Relaxed structures: P6/mmm YSi2(10-11) on P21/c TaON(100)

5 cells of YSi2(10-11) on 4 of TaON(100), with [10-1-2] along [001]; the film is strained by −1.0% and −2.6% in the plane and +1.8% along its normal. The learned potential PET-MAD placed the film on the substrate, for up to three pairs of terminations. DFT then relaxed up to 6 Å on each side of the interface, with the rest of the substrate held and the rest of the film rigid, and the same atoms of each slab alone.

The interface (64 N, 64 O, 50 Si, 64 Ta and 25 Y atoms), relaxed in r2SCAN+rVV10:
267
Lattice="0 10.3478 0 -10.0627 -5.1739 0 0 0 46.08" pbc="T T F"
O -8.714 -2.377 6.869
O -8.894 0.209 6.87
O -3.862 0.209 6.87
O -8.714 2.797 6.869
O -3.683 2.797 6.869
O -8.894 5.383 6.87
O -3.862 5.383 6.87
O -3.683 7.971 6.869
Ta -7.905 -3.772 8.011
Ta -9.705 -1.187 8.015
Ta -4.674 -1.187 8.015
Ta -7.905 1.401 8.011
Ta -2.874 1.402 8.011
Ta -9.705 3.987 8.015
Ta -4.674 3.987 8.015
Ta -2.874 6.575 8.011
N -6.283 -2.417 8.605
N -6.296 0.172 8.602
N -1.264 0.172 8.602
N -6.283 2.757 8.605
N -1.252 2.757 8.605
N -6.296 5.346 8.602
N -1.264 5.346 8.602
N -1.252 7.931 8.605
N -8.843 -2.529 9.357
N -8.768 0.059 9.356
N -3.737 0.059 9.356
N -8.843 2.645 9.357
N -3.812 2.645 9.357
N -8.768 5.233 9.356
N -3.737 5.233 9.356
N -3.812 7.819 9.357
Ta -7.27 -1.188 9.969
Ta -5.309 1.399 9.971
Ta -0.277 1.399 9.971
Ta -7.27 3.986 9.969
Ta -2.238 3.986 9.969
Ta -5.309 6.573 9.971
Ta -0.277 6.573 9.971
Ta -2.238 9.16 9.969
O -6.667 -2.886 11.097
O -5.911 -0.298 11.096
O -0.88 -0.298 11.096
O -6.667 2.288 11.097
O -1.636 2.288 11.097
O -5.911 4.875 11.096
O -0.88 4.875 11.096
O -1.636 7.462 11.097
O -9.205 -3.801 11.75
O -8.403 -1.214 11.748
O -3.372 -1.214 11.748
O -9.205 1.373 11.75
O -4.174 1.373 11.75
O -8.403 3.96 11.748
O -3.372 3.96 11.748
O -4.174 6.547 11.75
Ta -7.772 -2.932 12.854
Ta -9.838 -0.345 12.854
Ta -4.807 -0.345 12.854
Ta -7.772 2.242 12.854
Ta -2.74 2.242 12.854
Ta -9.838 4.829 12.854
Ta -4.807 4.829 12.854
Ta -2.74 7.416 12.854
N -6.257 -1.592 13.585
N -6.321 0.995 13.585
N -1.29 0.995 13.585
N -6.257 3.582 13.585
N -1.226 3.582 13.585
N -6.321 6.169 13.585
N -1.29 6.169 13.585
N -1.226 8.756 13.585
N -8.773 -4.288 14.144
N -8.837 -1.701 14.144
N -3.805 -1.701 14.144
N -8.773 0.886 14.144
N -3.742 0.886 14.144
N -8.837 3.473 14.144
N -3.805 3.473 14.144
N -3.742 6.06 14.144
Ta -7.322 -0.361 14.875
Ta -2.291 -0.361 14.875
Ta -5.256 2.226 14.875
Ta -0.225 2.226 14.875
Ta -7.322 4.813 14.875
Ta -2.291 4.813 14.875
Ta -5.256 7.4 14.875
Ta -0.225 7.4 14.875
O -6.683 -2.091 16
O -5.895 0.496 16
O -0.864 0.496 16
O -6.683 3.083 16
O -1.652 3.083 16
O -5.895 5.67 16
O -0.864 5.67 16
O -1.652 8.257 16
O -9.199 -2.966 16.617
O -8.411 -0.379 16.617
O -3.379 -0.379 16.617
O -9.199 2.208 16.617
O -4.168 2.208 16.617
O -8.411 4.795 16.617
O -3.379 4.795 16.617
O -4.168 7.382 16.617
Ta -9.838 -4.696 17.742
Ta -7.772 -2.109 17.742
Ta -9.838 0.478 17.742
Ta -4.807 0.478 17.742
Ta -7.772 3.065 17.742
Ta -2.74 3.065 17.742
Ta -4.807 5.652 17.742
Ta -2.74 8.239 17.742
N -6.257 -0.769 18.473
N -6.321 1.818 18.473
N -1.29 1.818 18.473
N -6.257 4.405 18.473
N -1.226 4.405 18.473
N -6.321 6.992 18.473
N -1.29 6.992 18.473
N -1.226 9.579 18.473
N -8.773 -3.465 19.032
N -8.837 -0.878 19.032
N -3.805 -0.878 19.032
N -8.773 1.709 19.032
N -3.742 1.709 19.032
N -8.837 4.296 19.032
N -3.805 4.296 19.032
N -3.742 6.883 19.032
Ta -5.256 -2.124 19.763
Ta -7.322 0.463 19.763
Ta -2.291 0.463 19.763
Ta -5.256 3.049 19.763
Ta -0.225 3.049 19.763
Ta -7.322 5.636 19.763
Ta -2.291 5.636 19.763
Ta -0.225 8.223 19.763
O -6.679 -1.256 20.883
O -5.888 1.32 20.885
O -0.857 1.309 20.873
O -6.692 3.906 20.883
O -1.66 3.908 20.878
O -5.887 6.498 20.872
O -0.862 6.5 20.887
O -1.641 9.093 20.901
O -9.188 -2.155 21.506
O -8.435 0.424 21.505
O -3.393 0.429 21.521
O -9.186 3.009 21.547
O -4.163 3.024 21.528
O -8.43 5.598 21.503
O -3.405 5.6 21.496
O -4.146 8.196 21.521
Ta -9.829 -3.876 22.616
Ta -7.794 -1.245 22.614
Ta -2.769 3.926 22.625
Ta -4.785 6.498 22.62
Ta -2.771 -1.238 22.65
Ta -9.806 1.327 22.668
Ta -4.788 1.337 22.658
Ta -7.803 3.903 22.651
N -6.323 -2.538 23.241
N -1.29 2.632 23.225
N -6.262 5.227 23.237
N -6.264 0.062 23.308
N -1.237 0.059 23.338
N -6.335 2.635 23.291
N -1.232 5.232 23.279
N -1.293 7.81 23.313
N -8.8 -2.596 23.963
N -8.798 -0.004 24.008
N -3.808 0.01 24.023
N -3.755 2.628 24.023
N -8.855 5.155 23.973
N -3.79 5.186 23.985
N -3.791 7.77 24.026
N -8.831 2.591 24.119
Ta -0.252 3.86 24.505
Ta -7.287 6.46 24.527
Ta -5.349 -1.312 24.558
Ta -7.272 1.385 24.62
Ta -2.271 1.388 24.573
Ta -5.326 3.949 24.643
Ta -2.269 6.511 24.586
Ta -0.331 9.048 24.668
O -6.531 5.088 25.727
O -6.316 -2.669 25.777
O -6.422 -0.133 25.811
O -1.549 -0.101 25.825
O -5.97 2.404 25.803
O -1.046 2.493 25.767
O -1.142 5.143 25.799
O -1.449 7.727 25.904
Si -2.551 0.076 27.238
Si -4.455 5.141 27.224
Si -8.767 4.989 27.255
Si -0.654 5.298 27.431
Si -6.738 0.129 27.455
Y -4.729 2.242 27.806
Y -6.603 -3.017 27.972
Y -0.636 2.203 27.99
Y -2.559 7.431 28.012
Si -8.724 -0.841 28.162
Si -4.59 -0.748 28.216
Y -8.739 2.18 28.152
Si -6.664 4.455 28.367
Si -2.59 4.445 28.472
Si -0.66 9.692 28.561
Si -8.668 -2.262 30.101
Si -4.691 -2.219 30.097
Si -6.69 2.915 30.116
Si -2.638 2.848 30.161
Si -0.666 8.078 30.229
Y -2.703 -0.053 30.717
Y -8.671 5.124 30.699
Y -4.656 5.13 30.657
Y -6.713 -0.089 30.769
Y -0.636 5.096 30.76
Si -4.69 2.165 31.027
Si -6.669 -3.006 31.098
Si -8.682 2.178 31.095
Si -0.61 2.18 31.099
Si -2.704 7.356 31.083
Si -8.692 0.653 32.853
Si -4.667 0.654 32.853
Si -0.642 0.653 32.853
Si -6.68 5.827 32.853
Si -2.655 5.827 32.853
Y -8.692 -2.314 33.305
Y -4.667 -2.314 33.305
Y -6.68 2.86 33.305
Y -2.655 2.86 33.305
Y -0.642 8.034 33.305
Si -6.68 -0.107 33.757
Si -2.655 -0.107 33.757
Si -8.692 5.067 33.757
Si -4.667 5.067 33.757
Si -0.642 5.067 33.757
Si -6.677 -1.662 35.503
Si -8.69 3.512 35.503
Si -4.665 3.512 35.503
Si -0.64 3.512 35.503
Si -2.652 8.685 35.503
Y -8.69 0.544 35.951
Y -4.665 0.544 35.951
Y -0.64 0.544 35.951
Y -6.678 5.718 35.951
Y -2.653 5.718 35.951
Si -8.692 -2.469 36.366
Si -6.679 2.705 36.366
Si -2.654 2.705 36.366
Si -4.667 7.879 36.366
Si -0.642 7.879 36.366
Si -8.691 -3.808 38.321
Si -6.678 1.366 38.321
Si -2.653 1.366 38.321
Si -4.665 6.54 38.321
Si -0.64 6.54 38.321
Y -6.684 -1.612 38.442
Y -8.697 3.562 38.442
Y -4.671 3.562 38.442
Y -0.646 3.562 38.442
Y -2.659 8.736 38.442
Si -8.692 0.505 39.197
Si -4.667 0.505 39.197
Si -0.642 0.505 39.197
Si -6.679 5.679 39.197
Si -2.654 5.679 39.197

The strained slab of P6/mmm YSi2(10-11) alone (50 Si and 25 Y atoms), relaxed in r2SCAN+rVV10:
75
Lattice="0 10.3478 0 -10.0627 -5.1739 0 0 0 25.6" pbc="T T F"
Si -6.69 -0.002 6.93
Si -2.665 -0.002 6.93
Si -8.703 5.172 6.93
Si -4.678 5.172 6.93
Si -0.653 5.172 6.93
Y -6.695 -3.09 7.665
Si -8.701 -0.936 7.708
Si -4.676 -0.936 7.708
Y -8.707 2.084 7.665
Y -4.682 2.084 7.665
Y -0.657 2.084 7.665
Si -6.688 4.237 7.708
Si -2.663 4.237 7.708
Y -2.67 7.258 7.665
Si -0.651 9.411 7.708
Si -8.693 -2.237 9.722
Si -4.668 -2.237 9.722
Si -6.681 2.937 9.722
Si -2.656 2.937 9.722
Si -0.643 8.111 9.722
Y -6.687 -0.09 10.164
Y -2.662 -0.09 10.164
Y -8.7 5.084 10.164
Y -4.674 5.084 10.164
Y -0.649 5.084 10.164
Si -6.682 -3.079 10.572
Si -8.695 2.095 10.572
Si -4.67 2.095 10.572
Si -0.645 2.095 10.572
Si -2.657 7.269 10.572
Si -8.693 0.583 12.35
Si -4.668 0.583 12.35
Si -0.643 0.583 12.35
Si -6.68 5.757 12.35
Si -2.655 5.757 12.35
Y -8.693 -2.384 12.801
Y -4.668 -2.384 12.801
Y -6.68 2.79 12.801
Y -2.655 2.79 12.801
Y -0.643 7.964 12.801
Si -6.68 -0.177 13.254
Si -2.655 -0.177 13.254
Si -8.693 4.997 13.254
Si -4.668 4.997 13.254
Si -0.643 4.997 13.254
Si -6.678 -1.732 15
Si -8.691 3.441 15
Si -4.665 3.441 15
Si -0.64 3.441 15
Si -2.653 8.615 15
Y -8.691 0.474 15.448
Y -4.666 0.473 15.448
Y -0.641 0.473 15.448
Y -6.678 5.647 15.448
Y -2.653 5.647 15.448
Si -8.693 -2.539 15.863
Si -6.68 2.635 15.863
Si -2.655 2.635 15.863
Si -4.668 7.809 15.863
Si -0.642 7.809 15.863
Si -8.691 -3.878 17.817
Si -6.679 1.296 17.817
Si -2.654 1.296 17.817
Si -4.666 6.47 17.817
Si -0.641 6.47 17.817
Y -6.685 -1.682 17.939
Y -8.697 3.492 17.939
Y -4.672 3.492 17.939
Y -0.647 3.492 17.939
Y -2.66 8.666 17.939
Si -8.693 0.435 18.693
Si -4.668 0.435 18.693
Si -0.643 0.435 18.693
Si -6.68 5.608 18.693
Si -2.655 5.609 18.693
